Relaxed structures: R-3m Ti8C5(01-12) on Fm-3m Au(100)

2 cells of Ti8C5(01-12) on 9 of Au(100), with [20-2-1] along [011]; the film is strained by +1.5% and +0.8% in the plane and −1.1% along its normal. The learned potential PET-MAD placed the film on the substrate, for up to three pairs of terminations. DFT then relaxed up to 6 Å on each side of the interface, with the rest of the substrate held and the rest of the film rigid, and the same atoms of each slab alone.

The interface (54 Au, 30 C and 48 Ti atoms), relaxed in r2SCAN+rVV10:
132
Lattice="8.722 0 0 0 8.722 0 0 0 38.4" pbc="T T F"
Au 1.456 1.448 7.544
Au 4.364 1.448 7.544
Au 7.271 1.448 7.544
Au 1.456 4.355 7.544
Au 4.364 4.355 7.544
Au 7.271 4.355 7.544
Au 1.456 7.262 7.544
Au 4.364 7.262 7.544
Au 7.271 7.262 7.544
Au 0.001 2.9 9.581
Au 2.908 2.9 9.581
Au 5.816 2.9 9.581
Au 0.001 5.807 9.581
Au 2.908 5.807 9.581
Au 5.816 5.807 9.581
Au 0.001 8.715 9.581
Au 2.908 8.715 9.581
Au 5.816 8.715 9.581
Au 1.46 1.457 11.649
Au 4.368 1.457 11.649
Au 7.275 1.457 11.649
Au 1.46 4.364 11.649
Au 4.368 4.364 11.649
Au 7.275 4.364 11.649
Au 1.46 7.271 11.649
Au 4.368 7.271 11.649
Au 7.275 7.271 11.649
Au 0.007 0.005 13.71
Au 2.924 0.006 13.679
Au 5.796 0.01 13.699
Au 0.007 2.922 13.679
Au 2.929 2.929 13.674
Au 5.818 2.918 13.687
Au 0.014 5.794 13.7
Au 2.92 5.818 13.687
Au 5.826 5.824 13.698
Au 1.534 1.536 15.657
Au 7.184 1.493 15.696
Au 4.363 4.364 15.652
Au 1.496 7.187 15.696
Au 7.247 7.243 15.678
Au 4.347 1.447 15.848
Au 7.384 4.356 15.809
Au 4.36 7.386 15.812
Au 1.446 4.35 15.851
Au 0.036 0.037 17.394
Au 5.841 5.838 17.604
Au 5.817 2.939 17.73
Au 2.941 5.822 17.732
Au 2.834 0.093 17.863
Au 0.087 2.836 17.864
Au 3.019 3.023 17.943
Au 8.71 6.169 18.459
Au 6.166 8.713 18.458
Ti 4.36 4.363 19.953
Ti 8.695 8.699 20.012
C 8.617 2.06 20.091
C 2.057 8.622 20.091
Ti 1.992 1.996 20.18
Ti 6.512 2.125 20.203
C 6.391 4.243 20.162
Ti 8.493 4.19 20.182
C 4.239 6.395 20.162
Ti 6.362 6.366 20.213
Ti 2.121 6.516 20.203
Ti 4.186 8.497 20.182
Ti 4.256 2.004 22.311
C 2.069 2.073 22.258
C 6.449 2.071 22.269
Ti 8.62 2.159 22.252
Ti 2 4.26 22.311
Ti 6.508 4.252 22.282
C 8.609 4.261 22.294
C 6.426 6.43 22.274
Ti 8.612 6.373 22.337
C 2.067 6.453 22.269
Ti 4.248 6.512 22.282
Ti 2.155 8.624 22.252
C 4.257 8.613 22.294
Ti 6.368 8.616 22.337
Ti 6.375 2.018 24.41
C 4.271 2.095 24.409
Ti 2.163 2.167 24.401
Ti 4.207 4.213 24.448
C 2.089 4.274 24.409
Ti 8.694 4.334 24.384
Ti 2.014 6.378 24.41
Ti 6.527 6.531 24.415
C 8.632 6.457 24.418
C 6.452 8.635 24.418
Ti 4.329 8.699 24.384
Ti 8.572 8.578 24.451
C 2.109 2.109 26.542
C 6.462 2.105 26.546
Ti 4.287 2.19 26.509
Ti 2.177 4.283 26.51
C 4.287 4.293 26.537
C 2.101 6.466 26.546
C 6.47 6.47 26.542
Ti 8.649 6.551 26.509
Ti 6.538 8.644 26.51
C 8.648 8.654 26.537
Ti 8.65 2.04 26.567
Ti 6.398 4.295 26.566
Ti 4.289 6.401 26.567
Ti 2.037 8.656 26.566
Ti 0.005 0.011 28.642
Ti 2.053 2.056 28.646
Ti 6.543 2.187 28.649
Ti 8.597 4.241 28.645
Ti 4.366 4.372 28.642
Ti 6.414 6.417 28.646
Ti 2.182 6.548 28.649
Ti 4.236 8.602 28.645
C 8.66 2.124 28.661
C 6.482 4.301 28.662
C 4.299 6.485 28.661
C 2.121 8.662 28.662
Ti 4.305 2.032 30.686
Ti 8.666 2.219 30.712
Ti 2.03 4.307 30.686
Ti 6.579 4.305 30.713
Ti 8.666 6.393 30.686
Ti 4.305 6.58 30.712
Ti 2.218 8.666 30.713
Ti 6.391 8.668 30.686
C 8.673 4.312 30.787
C 4.312 8.674 30.787
C 2.146 2.148 30.85
C 6.466 2.103 30.85
C 2.105 6.464 30.85
C 6.507 6.509 30.85

The strained slab of R-3m Ti8C5(01-12) alone (30 C and 48 Ti atoms), relaxed in r2SCAN+rVV10:
78
Lattice="8.722 0 0 0 8.722 0 0 0 24" pbc="T T F"
C 8.606 2.051 6.621
C 6.407 4.25 6.622
C 4.245 6.412 6.621
C 2.046 8.611 6.622
Ti 1.981 1.986 6.799
Ti 6.5 2.144 6.797
Ti 8.508 4.152 6.758
Ti 4.353 4.358 6.775
Ti 6.342 6.347 6.799
Ti 2.139 6.505 6.797
Ti 4.147 8.513 6.758
Ti 8.714 8.719 6.775
Ti 4.248 1.988 8.83
C 2.062 2.067 8.813
C 6.436 2.08 8.81
Ti 8.608 2.141 8.82
Ti 1.983 4.253 8.829
Ti 6.498 4.252 8.82
C 8.607 4.251 8.83
Ti 8.609 6.349 8.83
C 2.075 6.441 8.81
C 6.423 6.428 8.813
Ti 4.247 6.502 8.82
Ti 2.137 8.613 8.82
C 4.246 8.612 8.83
Ti 6.344 8.614 8.829
Ti 6.366 2.009 10.939
C 4.268 2.093 10.94
Ti 2.164 2.168 10.937
C 2.087 4.271 10.94
Ti 8.689 4.333 10.911
Ti 2.005 6.37 10.939
Ti 6.525 6.529 10.937
C 8.629 6.454 10.94
C 6.448 8.633 10.94
Ti 4.328 8.694 10.911
Ti 4.204 4.211 10.969
Ti 8.565 8.572 10.969
Ti 4.284 2.188 13.037
Ti 2.173 4.28 13.037
Ti 8.645 6.548 13.037
Ti 6.534 8.642 13.037
Ti 8.646 2.037 13.095
C 2.106 2.107 13.07
C 6.459 2.102 13.074
C 4.283 4.29 13.065
Ti 6.394 4.292 13.094
Ti 4.285 6.398 13.095
C 2.098 6.463 13.074
C 6.467 6.468 13.07
Ti 2.033 8.653 13.094
C 8.644 8.651 13.065
Ti 0.002 0.008 15.17
Ti 2.049 2.053 15.173
C 8.657 2.122 15.189
Ti 6.54 2.184 15.177
Ti 8.594 4.239 15.172
C 6.479 4.298 15.19
Ti 4.363 4.369 15.17
Ti 6.41 6.414 15.173
Ti 2.179 6.545 15.177
C 4.296 6.482 15.189
Ti 4.233 8.6 15.172
C 2.118 8.659 15.19
Ti 4.302 2.029 17.213
Ti 8.663 2.216 17.24
Ti 2.027 4.304 17.213
Ti 6.575 4.302 17.241
Ti 8.663 6.39 17.213
Ti 4.302 6.578 17.24
Ti 2.214 8.663 17.241
Ti 6.388 8.665 17.213
C 8.67 4.31 17.315
C 4.309 8.671 17.315
C 2.142 2.145 17.378
C 6.462 2.1 17.378
C 2.101 6.461 17.378
C 6.503 6.506 17.378

The interface (54 Au, 30 C and 48 Ti atoms), relaxed in r2SCAN+rVV10:
132
Lattice="8.722 0 0 0 8.722 0 0 0 38.4" pbc="T T F"
Au 1.456 1.448 7.523
Au 4.364 1.448 7.523
Au 7.271 1.448 7.523
Au 1.456 4.355 7.523
Au 4.364 4.355 7.523
Au 7.271 4.355 7.523
Au 1.456 7.262 7.523
Au 4.364 7.262 7.523
Au 7.271 7.262 7.523
Au 0.001 2.9 9.56
Au 2.908 2.9 9.56
Au 5.816 2.9 9.56
Au 0.001 5.807 9.56
Au 2.908 5.807 9.56
Au 5.816 5.807 9.56
Au 0.001 8.715 9.56
Au 2.908 8.715 9.56
Au 5.816 8.715 9.56
Au 1.46 1.457 11.628
Au 4.368 1.457 11.628
Au 7.275 1.457 11.628
Au 1.46 4.364 11.628
Au 4.368 4.364 11.628
Au 7.275 4.364 11.628
Au 1.46 7.271 11.628
Au 4.368 7.271 11.628
Au 7.275 7.271 11.628
Au 2.96 0.025 13.636
Au 0.001 0.024 13.681
Au 5.832 0.037 13.678
Au 0.015 2.897 13.685
Au 2.969 2.902 13.657
Au 5.838 2.906 13.689
Au 2.951 5.803 13.68
Au 5.821 5.82 13.694
Au 8.7 5.801 13.656
Au 1.457 7.269 15.566
Au 1.726 1.459 15.702
Au 7.239 1.479 15.682
Au 1.438 4.328 15.657
Au 4.429 4.26 15.702
Au 4.407 7.446 15.697
Au 7.312 4.42 15.845
Au 7.259 7.214 15.762
Au 4.476 1.49 16.174
Au 2.882 5.864 17.411
Au 0.149 8.713 17.465
Au 0.161 2.801 17.604
Au 5.658 5.872 17.728
Au 6.096 -0.001 18.003
Au 6.074 3.004 18.008
Au 3.006 3.083 18.011
Au 3.004 8.665 18.028
Au 0.165 5.813 18.349
Ti 2.57 5.897 20.042
Ti 7.01 1.529 20.127
C 2.546 3.74 20.135
Ti 4.674 3.85 20.148
Ti 0.332 8.133 20.051
C 2.486 8.051 20.148
C 6.892 8.123 20.131
C 0.326 1.518 20.211
Ti 2.403 1.534 20.215
C 6.805 3.649 20.156
Ti 0.334 3.671 20.202
C 4.682 5.895 20.161
Ti 6.831 5.904 20.206
Ti 4.68 7.974 20.206
Ti 4.638 1.482 22.333
Ti 0.414 1.634 22.325
C 2.525 1.551 22.294
C 0.348 3.743 22.279
Ti 2.463 3.666 22.288
Ti 6.957 3.801 22.304
Ti 0.288 5.862 22.337
C 6.892 5.915 22.281
Ti 4.783 5.975 22.302
Ti 6.814 8.029 22.287
C 4.703 8.088 22.288
Ti 2.589 8.156 22.292
Ti 2.615 1.571 24.39
C 4.723 1.565 24.429
Ti 0.368 3.825 24.387
C 2.548 3.755 24.413
C 6.908 3.751 24.414
C 0.364 5.932 24.434
Ti 6.977 5.933 24.386
C 2.544 8.109 24.414
C 6.909 8.113 24.414
Ti 4.726 8.177 24.387
Ti 6.832 1.572 24.453
Ti 4.729 3.676 24.452
Ti 2.475 5.932 24.459
Ti 0.365 8.038 24.459
C 6.928 1.589 26.546
Ti 4.813 1.657 26.53
Ti 6.849 3.692 26.548
C 4.746 3.769 26.546
Ti 0.452 6.018 26.53
C 2.567 5.95 26.546
C 0.385 8.13 26.546
Ti 2.488 8.053 26.548
Ti 0.321 1.525 26.587
Ti 2.643 3.849 26.553
Ti 4.682 5.886 26.587
Ti 7.004 8.21 26.553
Ti 2.509 1.6 28.643
Ti 7.008 1.598 28.643
Ti 0.397 3.711 28.645
Ti 4.753 3.852 28.643
Ti 2.647 5.959 28.643
Ti 6.87 5.961 28.643
Ti 4.758 8.072 28.645
Ti 0.392 8.213 28.643
C 0.4 1.602 28.678
C 2.562 3.766 28.669
C 6.952 3.793 28.671
C 4.761 5.963 28.678
C 6.923 8.127 28.669
C 2.591 8.154 28.671
Ti 4.666 1.509 30.666
Ti 0.487 1.688 30.738
Ti 2.506 3.708 30.671
Ti 7.017 3.857 30.674
Ti 0.305 5.87 30.666
Ti 4.848 6.049 30.738
Ti 6.867 8.069 30.671
Ti 2.655 8.218 30.674
C 2.587 1.604 30.873
C 0.403 3.789 30.875
C 6.948 5.965 30.873
C 4.764 8.15 30.875

The strained slab of R-3m Ti8C5(01-12) alone (30 C and 48 Ti atoms), relaxed in r2SCAN+rVV10:
78
Lattice="8.722 0 0 0 8.722 0 0 0 24" pbc="T T F"
C 2.571 3.746 6.612
C 6.875 3.689 6.619
C 2.514 8.05 6.619
C 6.932 8.107 6.612
C 0.362 1.538 6.661
C 4.723 5.899 6.661
Ti 2.458 1.544 6.754
Ti 7.01 1.538 6.764
Ti 0.368 3.633 6.754
Ti 4.724 3.825 6.763
Ti 2.649 5.9 6.764
Ti 6.819 5.906 6.754
Ti 4.729 7.994 6.754
Ti 0.362 8.186 6.763
C 2.553 1.548 8.804
Ti 4.66 1.475 8.824
Ti 0.438 1.614 8.819
C 0.372 3.729 8.804
Ti 2.483 3.659 8.805
Ti 6.98 3.794 8.805
Ti 0.299 5.836 8.824
C 6.914 5.909 8.805
Ti 4.799 5.975 8.82
Ti 6.844 8.02 8.805
C 4.733 8.09 8.804
Ti 2.619 8.155 8.805
Ti 2.643 1.565 10.901
C 4.751 1.566 10.935
C 2.569 3.745 10.924
C 6.933 3.748 10.929
Ti 0.39 3.819 10.901
C 0.39 5.927 10.935
Ti 7.004 5.926 10.901
C 2.571 8.109 10.929
C 6.93 8.106 10.924
Ti 4.751 8.18 10.901
Ti 6.856 1.569 10.961
Ti 4.754 3.671 10.961
Ti 2.495 5.93 10.961
Ti 0.393 8.032 10.961
Ti 4.834 1.649 13.037
Ti 0.472 6.01 13.037
Ti 0.341 1.517 13.094
C 6.948 1.581 13.053
Ti 6.87 3.684 13.055
Ti 2.664 3.841 13.06
C 4.766 3.761 13.053
C 2.587 5.942 13.053
Ti 4.702 5.878 13.094
Ti 2.508 8.045 13.055
C 0.405 8.123 13.053
Ti 7.025 8.203 13.06
C 0.42 1.594 15.185
Ti 2.529 1.592 15.15
Ti 7.029 1.59 15.15
Ti 0.417 3.703 15.152
C 2.582 3.758 15.176
Ti 4.773 3.845 15.15
C 6.972 3.785 15.178
Ti 2.668 5.951 15.15
C 4.781 5.955 15.185
Ti 6.89 5.953 15.15
C 2.611 8.146 15.178
Ti 4.778 8.064 15.152
C 6.943 8.119 15.176
Ti 0.412 8.206 15.15
Ti 4.686 1.501 17.173
Ti 0.507 1.681 17.245
Ti 2.526 3.7 17.178
Ti 7.037 3.849 17.18
Ti 0.325 5.862 17.173
Ti 4.868 6.041 17.245
Ti 6.887 8.061 17.178
Ti 2.676 8.21 17.18
C 2.607 1.596 17.38
C 0.423 3.781 17.381
C 6.969 5.957 17.38
C 4.784 8.142 17.381
